Relaxed structures: P63/mmc Cd(0001) on R-3m Ba3As2O8(0001)

4 cells of Cd(0001) on 1 of Ba3As2O8(0001), with [2-1-10] along [1-210]; the film is strained by −3.5% and −3.5% in the plane and +7.0% along its normal. The learned potential PET-MAD placed the film on the substrate, for up to three pairs of terminations. DFT then relaxed up to 6 Å on each side of the interface, with the rest of the substrate held and the rest of the film rigid, and the same atoms of each slab alone.

The interface (6 As, 9 Ba, 20 Cd and 24 O atoms), relaxed in r2SCAN+rVV10:
59
Lattice="5.7519 0 0 -2.8759 4.9813 0 0 0 48" pbc="T T F"
Ba -2.872 4.979 7.012
O 2.861 0.076 7.44
O 4.256 2.444 7.447
O 1.511 2.469 7.45
As 2.876 1.66 8.04
Ba 0.002 3.325 9.527
O 2.876 4.978 9.469
O 2.876 1.651 9.736
As 0 0 11.161
O 0 1.603 11.717
O -1.488 4.18 11.717
O 1.488 4.18 11.717
Ba 2.876 1.66 12.286
Ba 0 3.321 13.932
O 1.388 0.801 14.5
O 4.364 0.801 14.5
O 2.876 3.378 14.5
As 0 0 15.08
O 0 3.321 16.511
Ba 2.876 1.66 16.643
O 0 0 16.775
As 0 3.321 18.206
O -1.388 2.519 18.785
O 1.388 2.519 18.785
O 0 4.924 18.785
Ba 0 0 19.354
Ba 2.876 1.66 21
O -0.006 1.723 21.526
O 1.378 4.123 21.51
O -1.394 4.125 21.614
As 0.011 3.316 22.103
O 3.063 1.583 23.603
Ba 5.644 0.042 23.753
O 0.132 3.268 23.783
As 2.867 1.663 25.284
O 1.462 0.874 25.787
O 2.838 3.265 25.82
O 4.2 0.887 26.017
Ba -0.035 3.334 26.262
Cd 4.258 0.855 28.71
Cd 2.818 3.35 29.027
Cd 1.376 0.854 29.076
Cd -0.054 3.346 29.689
Cd 2.838 1.686 32.036
Cd -0.041 1.672 32.206
Cd -1.495 4.186 32.17
Cd 1.408 4.184 32.211
Cd 1.395 0.857 35.07
Cd 4.271 0.857 35.07
Cd -0.043 3.347 35.07
Cd 2.833 3.347 35.07
Cd -0.041 1.681 38.034
Cd 2.834 1.681 38.034
Cd -1.479 4.172 38.034
Cd 1.397 4.172 38.034
Cd 1.397 0.855 41
Cd 4.273 0.855 41
Cd -0.041 3.346 41
Cd 2.835 3.346 41

The slab of R-3m Ba3As2O8(0001) alone (6 As, 9 Ba and 24 O atoms), relaxed in r2SCAN+rVV10:
39
Lattice="5.7519 0 0 -2.8759 4.9813 0 0 0 33.6" pbc="T T F"
Ba -2.872 4.979 7.17
O 2.861 0.076 7.597
O 4.256 2.444 7.605
O 1.511 2.469 7.607
As 2.876 1.66 8.198
O 2.876 4.978 9.626
Ba 0.002 3.325 9.684
O 2.876 1.651 9.893
As 0 0 11.319
O 0 1.603 11.875
O -1.488 4.18 11.875
O 1.488 4.18 11.875
Ba 2.876 1.66 12.443
Ba 0 3.321 14.09
O 1.388 0.801 14.658
O 4.364 0.801 14.658
O 2.876 3.378 14.658
As 0 0 15.238
O 0 3.321 16.669
Ba 2.876 1.66 16.8
O 0 0 16.932
As 0 3.321 18.363
O -1.388 2.519 18.943
O 1.388 2.519 18.943
O 0 4.924 18.943
Ba 0 0 19.511
Ba 2.876 1.66 21.158
O -0.001 1.722 21.724
O -1.385 4.121 21.726
O 1.385 4.12 21.726
As 0 3.321 22.281
O 2.876 1.659 23.725
Ba 0 0.002 23.91
O 0 3.319 23.973
As 2.876 1.661 25.418
O 1.502 0.87 26.013
O 4.247 0.867 26.014
O 2.877 3.246 26.012
Ba 0.001 3.321 26.423

The strained slab of P63/mmc Cd(0001) alone (20 Cd atoms), relaxed in r2SCAN+rVV10:
20
Lattice="5.7519 0 0 -2.8759 4.9813 0 0 0 25.6" pbc="T T F"
Cd 1.339 0.868 6.912
Cd 2.777 3.359 6.921
Cd 4.213 0.867 6.989
Cd -0.101 3.356 6.997
Cd -0.071 1.696 9.901
Cd 2.803 1.696 9.877
Cd -1.511 4.187 9.865
Cd 1.368 4.186 9.878
Cd 1.386 0.869 12.831
Cd 4.261 0.869 12.831
Cd -0.052 3.36 12.831
Cd 2.824 3.36 12.831
Cd -0.051 1.694 15.795
Cd 2.825 1.694 15.795
Cd -1.489 4.184 15.795
Cd 1.387 4.184 15.795
Cd 1.387 0.868 18.761
Cd 4.263 0.868 18.761
Cd -0.051 3.358 18.761
Cd 2.825 3.358 18.761
